Relaxed structures: amorphous SiO2/HfO2 with an oxide layer of 50% Ge and 50% V

Each slab has the added oxide between SiO2 below and HfO2 above. Learned potentials melted, quenched and relaxed it. DFT then relaxed only its middle, for up to 12 steps.

A slab (Ge4Hf24O114Si24V4), relaxed in r2SCAN:
170
Lattice="10.5 0 0 0 10.5 0 0 0 29" pbc="T T F"
O 4.976 3.59 5.032
O 7.311 4.863 5.084
O 5.118 6.359 5.092
O 6.064 8.851 5.144
O 5.819 0.955 5.233
O 8.697 2.614 5.338
O 8.28 0.032 5.365
O 0.345 1.408 5.411
O 3.318 1.573 5.51
Si 5.746 4.946 5.548
O 3.46 8.271 5.747
Si 4.845 2.131 5.784
O 9.864 5.05 5.841
Si 5.002 7.804 5.822
Si 6.719 10.214 5.769
Si 9.296 1.217 5.914
Si 8.514 4.124 5.896
Si 1.825 1.175 6.088
O 1.703 10.051 6.094
O 1.164 7.209 6.299
Si 2.095 8.552 6.574
Si 0.31 5.913 6.873
O 5.679 4.941 7.181
O 5.481 2.404 7.294
O 1.847 2.175 7.376
O 7.958 3.794 7.392
O 5.318 7.782 7.422
O 6.62 9.999 7.406
O 9.252 0.925 7.544
O 1.253 4.799 7.606
Si 6.4 3.652 7.865
O 9.771 6.56 7.899
O 2.117 8.838 8.172
Si 1.799 3.466 8.355
Si 5.643 9.071 8.355
O 8.858 8.914 8.573
O 4.357 10.012 8.673
Si 8.996 10.498 8.822
Si 9.129 7.412 9.054
O 3.012 3.958 9.283
O 7.724 6.657 9.419
Si 2.974 9.542 9.374
O 0.845 2.664 9.523
O 6.251 3.725 9.458
O 7.785 0.686 9.637
O 10.311 0.154 9.748
O 6.337 8.746 9.784
O 2.304 0.381 10.024
Si 0.915 1.192 10.25
O 10.086 7.538 10.341
O 3.343 8.464 10.511
Si 6.851 7.405 10.576
O 8.981 2.753 10.887
Si 2.999 4.35 10.89
Si 7.919 1.51 11.014
Si 5.963 3.539 11.048
O 3.015 5.954 11.043
O 5.45 6.795 11.076
O 6.44 2.013 11.404
O 4.385 3.702 11.428
O 9.708 5.314 11.376
Si 3.913 7.234 11.394
V 10.29 3.716 11.72
O 1.627 3.912 11.659
Si 9.549 6.916 11.756
O 7.97 7.486 11.796
O 0.534 1.454 11.867
O 6.891 4.514 11.922
O 8.544 0.492 12.137
O 0.193 7.352 12.799
Si 9.997 0.625 12.874
O 3.852 7.679 12.936
O 0.255 9.79 13.248
O 9.826 3.629 13.252
Hf 7.524 4.706 13.785
O 8.876 6.118 13.919
Si 0.348 8.383 14.037
O 7.17 2.723 14.169
O 9.517 1.217 14.319
O 5.872 5.649 14.251
Ge 3.383 7.73 14.59
O 6.531 0.059 14.766
V 7.804 1.31 14.804
O 1.772 8.285 14.759
O 4.266 3.472 15.126
O 9.734 8.136 15.191
O 3.414 6.187 15.414
O 4.272 8.984 15.405
Ge 4.818 5.135 15.497
V 9.288 6.422 15.654
O 8.006 5.023 15.942
O 0.167 5.676 15.895
Ge 5.836 9.442 15.944
O 6.946 8.192 16.305
O 7.904 1.57 16.396
O 2.947 1.237 16.508
Ge 4.069 2.525 16.552
O 5.47 4.951 17.092
O 8.753 6.813 17.636
O 5.426 2.341 17.698
O 5.701 10.068 17.702
O 3.197 3.477 17.82
O 0.413 0.072 17.909
Hf 7.391 5.104 17.851
O 0.644 3.265 18.102
Hf 1.725 1.456 18.168
O 3.32 6.744 18.183
O 0.974 6.819 18.222
O 2.867 9.556 18.156
O 8.278 10.215 18.168
O 8.067 3.226 18.265
Hf 7.348 8.422 18.305
Hf 7.233 1.404 18.367
Hf 1.928 4.988 18.432
O 6.364 6.703 18.603
V 2.302 8.142 18.853
O 3.365 1.351 19.489
Hf 4.546 3.111 19.531
Hf 9.896 6.729 19.507
Hf 4.529 10.116 19.534
Hf 9.831 10.289 19.53
Hf 9.705 3.248 19.585
O 8.739 5.108 19.601
Hf 4.726 6.425 19.623
O 8.829 8.39 19.768
O 8.676 1.47 19.871
O 5.908 4.653 19.932
O 3.367 4.825 19.863
O 5.887 1.331 19.984
O 0.718 4.943 20.036
O 0.893 8.528 19.974
O 5.998 8.686 19.97
O 0.707 1.461 20.052
O 3.485 8.258 20.132
O 4.823 3.162 21.679
O 10.074 3.158 21.678
O 4.826 6.655 21.673
O 10.073 6.66 21.673
O 4.823 10.171 21.671
O 10.072 10.17 21.669
O 2.099 3.16 21.877
O 7.349 3.157 21.867
O 2.096 6.657 21.87
O 7.347 6.653 21.874
O 2.096 10.161 21.867
O 7.346 10.156 21.871
Hf 0.98 1.41 22.162
Hf 6.23 1.407 22.159
Hf 0.982 4.906 22.165
Hf 6.23 4.903 22.164
Hf 0.983 8.41 22.157
Hf 6.236 8.405 22.161
Hf 3.567 3.158 23.265
Hf 8.814 3.154 23.26
Hf 3.568 6.657 23.256
Hf 8.818 6.654 23.259
Hf 3.567 10.162 23.255
Hf 8.819 10.158 23.256
O 4.856 1.41 23.633
O 10.105 1.406 23.634
O 4.858 4.909 23.637
O 10.106 4.909 23.633
O 4.86 8.411 23.626
O 10.11 8.411 23.627
O 2.414 1.407 23.688
O 7.663 1.407 23.685
O 2.418 4.911 23.691
O 7.666 4.902 23.689
O 2.421 8.409 23.679
O 7.671 8.405 23.685

A slab (Ge4Hf24O114Si24V4), relaxed in r2SCAN:
170
Lattice="10.5 0 0 0 10.5 0 0 0 31" pbc="T T F"
O 4.485 0.013 5.475
O 4.401 7.62 5.538
O 4.502 2.638 6.021
O 2.312 8.982 6.115
Si 3.951 9.093 6.074
O 3.802 5.15 6.217
Si 5.057 1.201 6.472
O 6.688 1.162 6.637
O 2.048 3.235 6.849
Si 4.222 6.594 6.818
Si 3.596 3.694 6.866
O 0.42 6.954 7.252
Si 1.615 8.083 7.324
O 8.996 0.065 7.524
O 10.227 4.294 7.475
O 4.698 9.013 7.538
O 5.656 6.439 7.561
O 2.917 7.122 7.733
O 8.428 6.353 7.75
Si 0.862 3.185 7.95
Si 7.608 0.792 7.953
O 4.47 0.941 7.989
Si 9.959 5.845 7.991
O 0.477 1.61 8.133
O 0.916 9.347 8.125
Si 10.395 0.1 8.386
O 4.059 3.789 8.413
Si 6.963 6.134 8.453
O 6.933 4.547 8.743
Si 5.059 10.08 8.685
O 8.03 2.126 8.825
O 6.671 10.283 8.852
O 1.39 3.783 9.376
Si 7.242 3.261 9.632
O 10.238 5.796 9.594
O 6.783 7.163 9.656
Si 4.294 3.169 9.927
O 5.818 2.597 10.028
O 4.344 9.579 9.993
O 9.99 10.388 9.956
Si 0.969 5.055 10.362
O 3.399 1.943 10.609
O 1.971 6.301 10.738
O 8.138 3.814 10.856
O 8.688 8.264 11.021
O 4.286 4.371 11.081
Si 7.24 7.578 11.138
Si 9.841 9.387 11.229
O 0.775 8.631 11.457
Si 4.628 9.18 11.528
O 0.63 4.425 11.784
Si 1.933 7.531 11.813
O 6.077 8.521 11.751
O 3.404 8.205 11.904
O 7.275 6.193 11.954
Si 3.563 1.35 12.147
Si 7.687 4.66 12.173
O 4.597 0.109 12.284
O 9.286 10.224 12.494
Si 4.801 3.995 12.59
O 6.405 3.84 12.698
O 10.056 2.352 12.802
O 2.23 0.789 12.907
O 4.113 2.596 13.004
Si 10.338 3.917 13.082
O 8.908 4.68 13.198
O 1.637 6.989 13.321
Ge 9.391 1 13.652
O 4.49 5 13.84
Si 1.906 0.309 14.432
O 7.924 1.359 14.499
O 0.57 4.246 14.472
O 0.292 0.479 14.632
Si 1.255 7.79 14.675
O 2.158 9.186 14.706
O 10.186 8.007 14.797
O 7.039 7.753 14.909
O 5.631 2.683 15.404
Ge 5.051 4.307 15.363
O 2.684 1.142 15.576
O 8.294 3.522 15.929
Ge 7.201 2.131 16.017
O 1.612 6.889 16.032
Ge 5.858 7.194 16.023
O 6.249 5.383 16.118
O 4.145 6.795 16.112
O 8.992 10.083 16.077
Hf 10.122 4.258 16.229
Hf 8.757 7.972 16.17
O 3.532 4.225 16.263
O 0.265 2.227 16.416
O 8.939 5.959 16.497
O 6.675 0.47 16.694
V 10.204 0.52 16.753
V 2.785 5.861 16.871
O 4.473 9.388 16.86
O 0.987 9.912 17.029
Hf 2.443 2.512 17.108
O 1.399 4.427 17.381
O 6.65 8.034 17.387
V 2.748 9.581 17.435
V 5.988 9.841 17.73
Hf 7.606 4.914 17.807
O 6.962 2.813 17.856
O 9.437 8.155 18.042
O 2.983 0.507 18.24
O 9.365 0.958 18.183
O 9.369 4.084 18.278
O 2.972 6.142 18.442
O 3.884 2.764 18.542
O 2.599 8.558 18.672
O 1.384 2.148 18.768
O 5.82 4.945 18.807
O 5.251 0.244 18.946
O 7.385 9.667 19.262
Hf 5.681 3.032 19.435
Hf 0.415 3.849 19.482
O 7.828 6.27 19.467
O 5.039 8.01 19.806
Hf 8.712 8.086 19.84
Hf 8.659 0.943 19.994
Hf 2.892 1.531 20.107
Hf 3.189 7.324 20.436
O 6.791 1.484 20.582
O 9.825 2.473 20.648
O 0.399 5.429 20.573
Hf 6.124 6.003 20.698
Hf 5.83 9.638 20.765
O 9.541 9.89 20.774
O 1.95 3.292 20.906
O 4.084 5.466 20.85
O 6.503 3.984 21.052
O 4.389 2.542 21.166
O 1.565 8.031 21.244
O 4.112 0.029 21.366
O 1.648 0.702 21.405
O 7.095 8.152 21.379
O 9.521 7.458 21.707
O 4.136 7.743 22.164
Hf 0.597 2.3 22.337
Hf 3.359 4.119 22.28
Hf 6.047 2.296 22.534
Hf 0.239 5.921 22.546
Hf 0.197 9.197 22.49
O 6.794 0.235 22.745
O 6.637 6.03 22.659
O 2.249 5.606 22.89
Hf 3.153 0.515 23.125
O 10.342 3.939 23.172
Hf 8.015 7.558 23.207
O 10.301 0.771 23.268
O 2.4 2.443 23.297
O 5.034 4.067 23.399
O 1.867 9.57 23.429
O 7.822 2.646 23.463
O 0.781 7.481 23.677
Hf 2.872 7.639 23.68
O 8.957 9.237 23.824
O 4.869 1.257 23.949
O 9.078 5.98 23.913
Hf 8.591 0.896 24.383
Hf 5.676 5.78 24.422
O 3.989 9.371 24.381
Hf 5.909 9.822 24.362
O 6.474 7.85 24.533
Hf 8.715 4.022 24.598
O 3.922 6.511 24.925
O 7.061 4.781 25.396
O 9.313 2.367 25.502
O 7.148 0.203 25.553

A slab (Ge4Hf24O114Si24V4), relaxed in r2SCAN:
170
Lattice="10.5 0 0 0 10.5 0 0 0 30" pbc="T T F"
O 0.985 2.749 5.452
O 1.237 5.369 5.579
O 4.037 5.784 5.65
O 2.121 0.061 5.826
O 10.129 0.573 5.827
O 2.299 7.861 5.804
O 9.185 4.072 6.035
Si 0.334 4.105 6.149
O 6.572 4.59 6.138
Si 2.515 6.272 6.127
O 8.583 8.67 6.131
Si 1.067 1.28 6.161
O 7.373 2.01 6.214
O 6.233 7.219 6.198
Si 5.492 5.781 6.464
Si 7.741 3.559 6.666
Si 1.964 9.177 6.701
Si 9.562 9.841 6.739
O 6.373 9.893 6.671
Si 7.108 8.425 6.83
Si 7.122 0.737 7.229
O 0.416 9.106 7.251
O 1.441 1.63 7.73
O 0.587 4.054 7.75
O 2.531 6.176 7.744
O 8.574 0.166 7.756
O 5.068 5.57 8.024
O 2.905 9.26 8.027
O 7.752 3.458 8.321
O 3.155 3.699 8.295
O 7.347 8.009 8.39
O 6.284 1.317 8.486
Si 1.657 3.068 8.466
Si 3.575 5.255 8.579
O 1.554 7.614 9.292
Si 6.91 2.527 9.369
Si 2.344 9.01 9.519
Si 7.915 8.221 9.93
O 1.157 2.845 9.99
O 5.943 3.607 10.073
O 3.149 5.729 10.129
O 9.53 8.241 10.134
O 1.184 9.85 10.309
O 0.606 5.354 10.399
Si 1.697 6.524 10.446
O 7.405 9.645 10.444
O 3.609 8.876 10.498
O 7.53 1.665 10.609
O 7.326 7.101 10.926
Si 0.556 3.897 11.057
Si 0.202 8.794 11.136
O 5.242 0.203 11.337
Si 6.865 0.343 11.341
O 9.549 3.769 11.579
Si 5.89 3.961 11.651
O 1.169 7.518 11.683
Si 4.394 9.392 11.817
O 5.619 5.505 11.879
O 4.46 3.171 12.007
O 1.63 3.771 12.307
Si 6.391 6.901 12.252
O 5.31 8.14 12.297
O 10.033 9.605 12.364
O 7.126 3.334 12.485
Si 8.729 3.082 12.804
O 7.248 0.358 12.894
O 9.553 1.68 12.923
O 3.36 9.891 12.97
V 3.15 3.426 13.05
Si 10.06 0.252 13.53
O 7.187 6.58 13.604
O 3.733 4.936 13.702
O 3.085 1.925 13.82
O 1.096 0.3 14.052
Si 2.71 0.312 14.144
O 8.875 3.84 14.228
Ge 7.329 10.326 14.578
O 9.459 7.494 14.713
O 6.702 8.733 14.692
O 1.871 6.83 14.806
O 9.077 10.401 14.776
Ge 2.912 5.494 15.152
O 5.954 3.831 15.266
O 1.965 3.994 15.252
Ge 7.676 7.349 15.257
Ge 7.728 4.118 15.527
O 3.351 0.059 15.565
O 6.292 0.768 15.578
V 0.276 6.981 15.633
O 7.639 5.753 16.07
O 10.427 5.416 16.237
O 4.041 5.54 16.459
V 0.859 3.874 16.638
O 8.024 2.919 16.711
V 5.036 4.043 16.723
O 0.293 2.363 16.765
O 4.163 2.633 16.825
Hf 4.823 0.604 16.867
O 0.532 7.991 16.914
O 7.836 8.078 16.926
O 4.688 9.445 17.897
O 1.708 4.056 18.051
O 6.036 4.182 18.062
O 6.064 1.316 18.466
O 2.246 1.324 18.711
Hf 7.718 2.665 18.659
O 9.51 3.746 18.737
O 9.423 6.403 18.716
O 2.48 6.515 18.725
O 9.278 1.238 18.768
Hf 7.814 7.727 18.846
O 5.843 6.909 18.886
Hf 0.566 2.349 19.049
Hf 0.674 7.575 18.964
Hf 4.01 7.948 19.114
O 2.073 8.966 19.343
O 9.7 8.846 19.44
O 7.308 9.425 19.869
O 4.169 4.188 20.056
Hf 5.784 0.266 20.212
O 7.481 4.065 20.173
Hf 9.374 5.099 20.246
Hf 5.818 5.302 20.204
Hf 9.094 0.006 20.292
Hf 2.558 0.182 20.269
Hf 2.471 5.114 20.257
O 0.821 3.867 20.458
O 4.3 9.362 20.485
O 0.566 1.002 20.689
O 7.541 1.362 20.727
O 0.628 6.499 20.709
O 7.715 6.545 20.698
O 4.146 1.372 20.772
O 4.078 6.621 20.776
O 2.364 0.137 22.381
O 5.873 0.141 22.378
O 9.374 0.14 22.374
O 2.362 5.389 22.382
O 5.871 5.394 22.378
O 9.368 5.393 22.385
O 2.366 2.661 22.58
O 5.869 2.665 22.571
O 9.367 2.668 22.572
O 2.376 7.914 22.577
O 5.876 7.917 22.569
O 9.379 7.915 22.577
Hf 0.615 1.547 22.863
Hf 4.119 1.55 22.866
Hf 7.621 1.549 22.86
Hf 0.625 6.798 22.871
Hf 4.125 6.801 22.864
Hf 7.625 6.8 22.865
Hf 2.367 4.133 23.966
Hf 5.87 4.134 23.96
Hf 9.368 4.133 23.965
Hf 2.377 9.383 23.966
Hf 5.878 9.383 23.961
Hf 9.378 9.386 23.961
O 0.62 0.172 24.335
O 4.122 0.174 24.334
O 7.63 0.174 24.329
O 0.619 5.422 24.343
O 4.118 5.424 24.332
O 7.616 5.426 24.338
O 0.613 2.981 24.392
O 4.121 2.985 24.391
O 7.617 2.983 24.388
O 0.63 8.23 24.398
O 4.132 8.233 24.392
O 7.625 8.233 24.39

A slab (Ge4Hf24O114Si24V4), relaxed in r2SCAN:
170
Lattice="10.5 0 0 0 10.5 0 0 0 30" pbc="T T F"
O 5.09 1.649 5.448
O 3.092 10.142 5.431
O 2.459 2.173 5.464
O 7.808 2.2 5.713
O 2.63 7.328 5.738
Si 3.602 1.123 5.934
O 10.441 2.784 6.028
O 6.095 4.151 5.975
O 2.141 4.635 6.122
O 9.418 0.23 6.192
Si 6.279 2.517 6.165
O 0.182 6.115 6.184
Si 3.26 8.761 6.281
Si 1.507 3.139 6.361
Si 9.194 1.832 6.49
Si 1.749 6.162 6.514
O 4.846 8.746 6.505
O 8.343 5.433 6.621
O 9.32 8.074 6.748
O 6.265 6.781 6.92
Si 6.777 5.261 6.965
O 7.219 9.412 7.043
Si 9.443 6.507 7.12
Si 8.832 9.543 7.144
Si 6.088 8.315 7.411
O 3.617 1.126 7.564
O 6.202 2.205 7.764
O 2.619 8.9 7.759
O 1.699 2.822 7.955
O 8.988 1.961 8.115
O 1.749 6.509 8.121
O 6.53 4.688 8.465
Si 3.077 2.262 8.592
O 9.324 9.931 8.643
O 4.138 3.494 8.692
Si 5.746 3.326 8.842
O 9.465 6.393 8.751
Si 2.61 7.685 8.833
O 5.972 8.357 9.043
O 3.969 6.852 9.147
Si 9.271 0.897 9.305
O 2.942 1.462 9.938
O 0.118 1.437 10.024
O 10.423 4.121 10.021
O 1.845 8.443 10.049
Si 4.971 7.736 10.132
Si 9.924 5.673 10.18
O 6.027 2.809 10.336
O 8.168 0.832 10.489
Si 0.146 2.793 10.938
O 4.12 8.859 10.969
O 0.67 6.298 11.055
O 8.643 5.78 11.198
O 5.685 6.916 11.305
Si 2.547 9.009 11.399
Si 2.726 1.52 11.519
O 1.554 2.641 11.765
O 2.271 0.014 11.921
Si 5.631 2.547 11.879
O 9.331 2.732 11.902
Si 8.355 1.435 11.985
O 4.191 1.841 12.136
O 6.857 1.7 12.539
O 5.584 3.983 12.609
Si 0.822 6.902 12.574
O 1.967 8.045 12.574
Si 8.656 6.218 12.771
Si 5.756 7.168 12.91
O 9.793 7.397 12.933
O 9.171 0.394 12.951
O 7.244 6.717 13.318
O 5.596 8.73 13.378
O 9.091 4.976 13.74
O 4.621 6.326 13.696
O 1.173 5.827 13.752
V 4.708 4.565 14.021
O 3.271 3.929 14.109
V 9.094 0.197 14.703
V 10.499 4.952 14.815
O 7.875 9.482 14.86
O 0.424 3.451 15.018
Ge 6.166 9.167 14.963
O 8.542 1.531 15.33
O 5.622 4.079 15.399
O 5.29 0.029 15.568
O 10.483 10.13 15.754
O 6.149 7.75 15.984
O 10.09 5.66 16.391
Ge 5.091 1.016 16.98
O 3.601 1.892 16.99
O 6.467 2.057 17.313
Hf 6.034 4.151 17.326
O 7.615 5.327 17.292
Ge 5.075 7.471 17.304
O 3.734 8.546 17.281
O 4.509 5.814 17.426
V 10.216 9.717 17.43
O 8.763 8.891 17.48
Ge 9.249 5.421 17.941
O 0.902 8.766 18.266
O 9.877 0.62 18.396
O 1.122 6.137 18.509
O 4.668 0.204 18.575
O 4.48 3.738 18.693
O 6.041 7.613 18.817
O 9.596 3.915 18.854
Hf 2.943 5.381 18.863
Hf 3.162 2.067 18.973
O 1.883 3.609 19.006
Hf 3.034 9.227 19.028
O 1.956 0.445 19.052
O 7.008 3.651 19.146
O 7.325 0.063 19.198
Hf 8.114 1.983 19.215
O 9.182 6.744 19.197
Hf 7.964 8.541 19.385
O 3.136 7.264 19.619
Hf 0.583 7.293 20.067
O 9.62 9.041 20.346
Hf 0.385 0.244 20.416
Hf 0.426 3.608 20.432
Hf 5.67 0.22 20.476
O 4.42 1.919 20.538
Hf 5.57 3.804 20.532
O 9.596 1.937 20.554
O 4.098 5.296 20.597
O 4.33 9.18 20.599
Hf 5.068 7.138 20.656
O 1.598 9.028 20.845
O 6.914 1.946 20.944
O 1.206 5.474 20.938
O 1.578 1.992 20.963
O 6.56 5.605 20.988
O 6.781 8.825 21
O 0.353 0.237 22.595
O 5.603 0.232 22.606
O 0.348 3.733 22.595
O 5.598 3.727 22.608
O 0.35 7.235 22.596
O 5.6 7.223 22.608
O 2.882 0.232 22.79
O 8.131 0.23 22.8
O 2.878 3.736 22.793
O 8.125 3.727 22.808
O 2.88 7.235 22.792
O 8.128 7.229 22.803
Hf 1.765 1.983 23.074
Hf 7.014 1.977 23.095
Hf 1.764 5.484 23.076
Hf 7.014 5.478 23.095
Hf 1.765 8.984 23.076
Hf 7.017 8.979 23.09
Hf 4.348 0.23 24.187
Hf 9.606 0.231 24.185
Hf 4.347 3.731 24.189
Hf 9.606 3.728 24.187
Hf 4.347 7.231 24.189
Hf 9.604 7.23 24.186
O 0.401 1.984 24.552
O 3.201 1.983 24.603
O 5.644 1.978 24.567
O 8.459 1.977 24.62
O 0.4 5.482 24.553
O 3.201 5.485 24.608
O 5.645 5.476 24.567
O 8.46 5.482 24.616
O 0.399 8.986 24.551
O 3.201 8.982 24.611
O 5.643 8.98 24.558
O 8.458 8.982 24.617

A slab (Ge4Hf24O114Si24V4), relaxed in r2SCAN:
170
Lattice="10.5 0 0 0 10.5 0 0 0 30" pbc="T T F"
O 4.387 8.602 5.409
O 2.157 7.042 5.549
O 7.006 9.18 5.574
O 1.742 9.541 5.627
O 4.971 0.527 5.819
O 9.665 8.575 5.837
Si 2.89 8.423 5.984
Si 5.517 9.542 6.126
O 10.315 5.756 6.229
O 5.868 2.868 6.264
O 2.182 4.626 6.289
O 7.888 6.806 6.333
O 10.125 0.453 6.357
O 8.047 4.34 6.433
Si 8.16 8.385 6.408
Si 0.329 9.527 6.447
Si 1.388 6 6.526
O 3.144 2.26 6.572
Si 4.702 1.822 6.73
O 0.4 2.81 6.747
Si 8.85 5.644 6.897
Si 1.938 3.24 7.051
Si 7.188 3.207 7.155
Si 9.874 1.693 7.329
O 8.286 2.009 7.311
O 3.113 8.473 7.601
O 5.635 9.435 7.739
O 8.072 8.752 8.002
O 0.643 9.047 7.984
O 1.496 6.551 8.058
O 4.987 1.571 8.323
O 8.966 5.626 8.521
Si 1.843 8.073 8.526
O 1.97 3.516 8.636
O 6.578 3.609 8.625
O 10.328 1.296 8.813
Si 6.776 9.222 8.866
Si 5.492 2.663 9.437
O 7.358 10.494 9.702
Si 9.128 6.484 9.834
O 4.141 3.336 9.995
O 2.29 8.144 10.02
O 6.129 8.258 10.007
Si 2.547 3.039 10.09
O 10.226 7.57 10.124
Si 0.411 1.142 10.291
O 2.012 1.487 10.261
O 6.211 2.047 10.723
O 0.022 10.145 10.802
O 8.09 6.219 10.959
Si 6.944 0.677 11.146
O 10.127 2.264 11.13
O 1.989 3.823 11.358
Si 10.395 8.687 11.446
Si 2.581 7.758 11.572
Si 5.609 8.582 11.572
O 4.043 8.356 11.779
O 5.929 10.138 11.846
O 2.561 6.203 11.896
O 8.132 1.015 12.163
O 9.023 8.342 12.222
O 1.244 8.393 12.268
Si 7.993 7.079 12.425
Si 9.345 2.039 12.541
Si 1.772 4.925 12.526
O 6.495 7.596 12.486
O 0.167 5.215 12.624
O 8.8 3.45 13.068
O 10.466 1.354 13.49
O 8.383 6.029 13.53
Si 9.46 4.807 13.698
O 2.329 4.528 13.98
O 4.746 8.478 14.413
O 10.172 9.282 14.724
O 1.409 6.994 14.842
V 10.202 0.517 15.061
O 9.893 4.631 15.197
O 8.738 1.01 15.464
V 2.136 5.542 15.504
O 6.247 10.498 15.52
O 6.775 3.048 15.652
V 4.863 9.343 15.741
Ge 0.293 8.026 15.764
O 3.336 10.227 15.912
O 3.566 5.916 16.12
O 6.312 6.118 16.162
O 0.828 0.702 16.332
O 9.451 7.051 16.277
V 6.639 1.453 16.441
Ge 6.737 4.539 16.636
O 1.149 5.158 16.881
Ge 9.819 5.412 16.971
O 1.285 8.647 17.047
O 4.961 8.335 17.112
O 5.213 1.668 17.277
Ge 2.236 10.382 17.263
O 8.401 4.383 17.387
O 7.718 1.35 17.727
O 5.25 4.379 17.676
Hf 5.036 6.497 17.933
O 2.634 1.383 18.169
O 10.068 6.323 18.64
O 3.054 6.595 18.736
O 2.723 9.414 18.746
O 6.953 6.306 18.773
O 6.998 9.085 18.915
O 10.278 1.22 19.011
Hf 4.792 2.758 19.002
O 10.31 3.735 18.956
O 3.034 3.76 19.074
O 10.11 8.876 19.119
Hf 8.616 2.502 19.195
Hf 1.424 7.762 19.153
O 6.732 3.31 19.331
Hf 8.382 7.709 19.331
Hf 1.387 2.465 19.384
O 4.929 0.958 20.019
O 4.979 6.113 20.154
O 8.266 0.959 20.48
Hf 6.706 5.047 20.467
Hf 10.186 5.109 20.509
Hf 3.166 5.233 20.461
Hf 6.6 10.179 20.457
Hf 3.257 10.284 20.521
Hf 10.141 10.341 20.489
O 1.354 6.308 20.613
O 1.594 1.004 20.75
O 8.462 6.26 20.775
O 8.586 3.719 20.931
O 4.845 3.753 20.941
O 1.511 8.939 20.909
O 1.38 3.772 21.004
O 8.414 8.968 21.013
O 4.882 9.088 20.998
O 3.181 4.912 22.618
O 6.683 4.908 22.617
O 10.181 4.911 22.616
O 3.188 10.157 22.613
O 6.683 10.16 22.615
O 10.189 10.162 22.612
O 3.184 2.383 22.803
O 6.68 2.383 22.808
O 10.182 2.386 22.81
O 3.182 7.632 22.814
O 6.686 7.63 22.805
O 10.178 7.634 22.811
Hf 1.433 3.501 23.096
Hf 4.931 3.503 23.098
Hf 8.43 3.501 23.099
Hf 1.431 8.748 23.096
Hf 4.935 8.748 23.097
Hf 8.431 8.75 23.096
Hf 3.185 0.913 24.195
Hf 6.681 0.915 24.199
Hf 10.184 0.913 24.197
Hf 3.179 6.162 24.203
Hf 6.682 6.164 24.2
Hf 10.177 6.163 24.202
O 1.436 2.059 24.62
O 4.93 2.064 24.626
O 8.43 2.063 24.625
O 1.429 4.867 24.572
O 4.929 4.87 24.573
O 8.43 4.87 24.572
O 1.426 7.309 24.626
O 4.935 7.312 24.624
O 8.428 7.315 24.631
O 1.436 10.117 24.567
O 4.936 10.12 24.57
O 8.436 10.123 24.564
